Relaxed structures: P21/c MoO2(100) on Pca21 HfO2(210)

2 cells of MoO2(100) on 1 of HfO2(210), with [010] along [001]; the film is strained by +3.5% and +0.3% in the plane and −1.4% along its normal. The learned potential PET-MAD placed the film on the substrate, for up to three pairs of terminations. DFT then relaxed up to 6 Å on each side of the interface, with the rest of the substrate held and the rest of the film rigid, and the same atoms of each slab alone.

The interface (32 Hf, 24 Mo and 112 O atoms), relaxed in r2SCAN+rVV10:
168
Lattice="5.0371 0 0 0 11.3077 0 0 0 46.08" pbc="T T F"
O 1.145 0.818 6.937
O 0.89 6.325 6.938
Hf 0.137 10.591 7.607
O 1.354 8.991 7.721
Hf 2.059 5.002 7.764
O 0.923 3.382 7.904
O 3.919 8.879 7.878
O 3.427 3.358 7.983
O 3.421 0.025 8.294
Hf 2.258 1.742 8.327
Hf 0.121 7.396 8.447
O 3.447 6.15 8.652
Hf 2.619 9.496 9.313
O 0.901 10.839 9.416
O 0.978 5.498 9.457
Hf 4.829 3.634 9.6
O 1.148 2.039 10.027
O 3.681 1.97 10.226
O 1.318 8.009 10.151
O 3.848 7.971 10.338
O 3.191 4.414 10.645
Hf 2.591 6.344 10.675
Hf 4.982 0.486 10.998
O 3.268 10.613 10.95
Hf 2.443 2.752 11.733
O 0.644 3.852 11.664
Hf 0.015 8.207 12.018
O 0.719 10.094 12.025
O 1.261 6.49 12.333
O 1.261 1.196 12.521
O 3.779 6.416 12.474
O 3.779 1.123 12.662
O 3.213 8.821 12.941
Hf 2.522 10.729 12.966
O 3.213 3.809 13.275
Hf 0.003 4.918 13.268
Hf 2.522 7.142 14.042
O 0.694 8.252 14.035
Hf 0.003 1.331 14.345
O 0.694 3.239 14.369
O 1.261 10.938 14.649
O 1.261 5.644 14.837
O 3.779 10.864 14.79
O 3.779 5.571 14.978
O 3.213 1.961 15.257
Hf 2.522 3.869 15.282
O 3.213 8.257 15.591
Hf 0.003 9.366 15.584
Hf 2.522 0.283 16.358
O 0.694 1.392 16.351
Hf 0.003 5.779 16.661
O 0.694 7.687 16.686
O 1.261 4.078 16.965
O 3.779 4.004 17.106
O 1.261 10.092 17.153
O 3.779 10.018 17.294
O 3.213 6.409 17.573
Hf 2.522 8.317 17.598
O 3.213 1.397 17.907
Hf 0.003 2.506 17.901
Hf 2.522 4.73 18.674
O 0.694 5.839 18.667
O 0.694 0.827 19.002
Hf 0.003 10.227 18.977
O 1.261 8.525 19.281
O 3.779 8.452 19.422
O 1.261 3.232 19.469
O 3.769 3.128 19.678
Hf 2.504 1.434 19.925
O 3.268 10.876 19.946
Hf 5.021 6.908 20.229
O 3.235 5.793 20.267
Hf 2.502 9.128 21.009
O 0.747 10.296 20.986
O 0.781 5.194 21.196
Hf 0.05 3.324 21.297
O 1.258 1.674 21.52
O 1.313 7.619 21.605
O 3.792 1.643 21.913
O 3.779 7.475 22.244
Hf 2.357 5.909 22.276
Hf 5.01 0.022 22.528
O 3.577 4.216 22.631
O 3.224 10.226 22.563
O 0.981 3.478 23.243
Hf 2.591 2.267 23.478
O 0.672 9.591 23.609
O 0.997 6.17 23.747
O 1.304 0.79 23.82
Hf 4.826 7.82 24.076
Hf 4.854 4.491 24.525
Hf 2.387 10.487 24.455
O 3.815 0.614 24.597
O 3.849 6.164 25.017
O 3.241 3.309 25.079
O 3.218 8.759 25.079
O 0.816 2.168 26.139
O 0.732 7.785 26.094
O 0.937 4.855 26.157
O 1.184 10.595 26.158
Mo 4.79 0.564 26.759
Mo 2.125 3.307 26.854
Mo 4.705 6.222 26.944
Mo 2.129 8.907 26.89
O 3.62 10.248 27.314
O 3.33 1.762 27.358
O 3.55 4.631 27.422
O 3.312 7.418 27.462
O 0.763 0.909 28.417
O 1.083 3.713 28.485
O 0.775 6.553 28.513
O 1.077 9.383 28.483
Mo 2.228 2.148 29.007
Mo 4.654 4.984 29.043
Mo 4.649 10.67 28.956
Mo 2.22 7.831 29.069
O 3.187 0.453 29.728
O 3.71 3.281 29.755
O 3.18 6.133 29.779
O 3.71 8.969 29.75
O 1.174 2.108 30.802
O 0.66 4.938 30.826
O 1.172 7.775 30.834
O 0.647 10.601 30.785
Mo 2.135 0.416 31.547
Mo 4.73 3.243 31.548
Mo 2.135 6.07 31.547
Mo 4.73 8.896 31.548
O 3.577 1.688 32.102
O 3.284 4.513 32.102
O 3.577 7.342 32.102
O 3.284 10.166 32.102
O 1.051 0.815 33.165
O 0.776 3.641 33.166
O 1.051 6.468 33.165
O 0.776 9.295 33.166
Mo 4.654 2.097 33.722
Mo 2.213 4.925 33.724
Mo 4.654 7.75 33.722
Mo 2.213 10.579 33.724
O 3.699 0.396 34.482
O 3.165 3.224 34.487
O 3.699 6.05 34.482
O 3.165 8.877 34.487
O 0.664 2.028 35.538
O 1.164 4.853 35.537
O 0.664 7.682 35.538
O 1.164 10.507 35.537
Mo 4.773 0.34 36.256
Mo 2.096 3.167 36.257
Mo 4.773 5.994 36.256
Mo 2.096 8.821 36.257
O 3.267 1.581 36.786
O 3.599 4.41 36.788
O 3.267 7.235 36.786
O 3.599 10.063 36.788
O 0.764 0.699 37.962
O 1.063 3.525 37.968
O 0.764 6.353 37.962
O 1.063 9.179 37.968
Mo 2.345 1.977 38.394
Mo 4.524 4.803 38.395
Mo 2.345 7.631 38.394
Mo 4.524 10.457 38.395
O 3.323 0.394 39.097
O 3.544 3.22 39.094
O 3.323 6.048 39.097
O 3.544 8.873 39.094

The strained slab of P21/c MoO2(100) alone (24 Mo and 48 O atoms), relaxed in r2SCAN+rVV10:
72
Lattice="5.0371 0 0 0 11.3077 0 0 0 26.88" pbc="T T F"
O 0.803 2.116 6.991
O 1.04 4.943 6.992
O 0.803 7.77 6.991
O 1.039 10.597 6.992
Mo 4.86 0.471 7.711
Mo 2.019 3.299 7.711
Mo 4.86 6.125 7.711
Mo 2.019 8.952 7.711
O 3.284 1.768 8.118
O 3.596 4.595 8.118
O 3.283 7.421 8.118
O 3.596 10.248 8.118
O 0.752 0.9 9.309
O 1.09 3.727 9.309
O 0.753 6.554 9.309
O 1.09 9.381 9.309
Mo 2.256 2.144 9.833
Mo 4.623 4.971 9.833
Mo 2.256 7.798 9.833
Mo 4.623 10.624 9.833
O 3.172 0.453 10.543
O 3.708 3.28 10.543
O 3.172 6.107 10.543
O 3.707 8.934 10.543
O 1.197 2.096 11.61
O 0.644 4.923 11.61
O 1.198 7.75 11.61
O 0.644 10.577 11.611
Mo 2.142 0.392 12.353
Mo 4.737 3.219 12.354
Mo 2.142 6.046 12.353
Mo 4.737 8.872 12.354
O 3.585 1.664 12.908
O 3.291 4.489 12.908
O 3.585 7.318 12.908
O 3.291 10.143 12.908
O 1.058 0.791 13.972
O 0.784 3.617 13.972
O 1.058 6.445 13.972
O 0.784 9.271 13.972
Mo 4.661 2.073 14.528
Mo 2.22 4.901 14.53
Mo 4.661 7.727 14.528
Mo 2.22 10.555 14.53
O 3.707 0.372 15.288
O 3.172 3.2 15.293
O 3.707 6.026 15.288
O 3.172 8.854 15.293
O 0.671 2.004 16.345
O 1.171 4.829 16.343
O 0.671 7.658 16.345
O 1.171 10.483 16.343
Mo 4.78 0.316 17.062
Mo 2.103 3.143 17.063
Mo 4.78 5.97 17.062
Mo 2.103 8.797 17.063
O 3.274 1.557 17.592
O 3.606 4.386 17.595
O 3.274 7.211 17.592
O 3.606 10.04 17.595
O 0.772 0.675 18.768
O 1.07 3.501 18.774
O 0.772 6.329 18.768
O 1.07 9.155 18.774
Mo 2.353 1.953 19.2
Mo 4.531 4.779 19.201
Mo 2.353 7.607 19.2
Mo 4.531 10.433 19.201
O 3.33 0.37 19.903
O 3.552 3.196 19.9
O 3.33 6.024 19.903
O 3.552 8.849 19.9
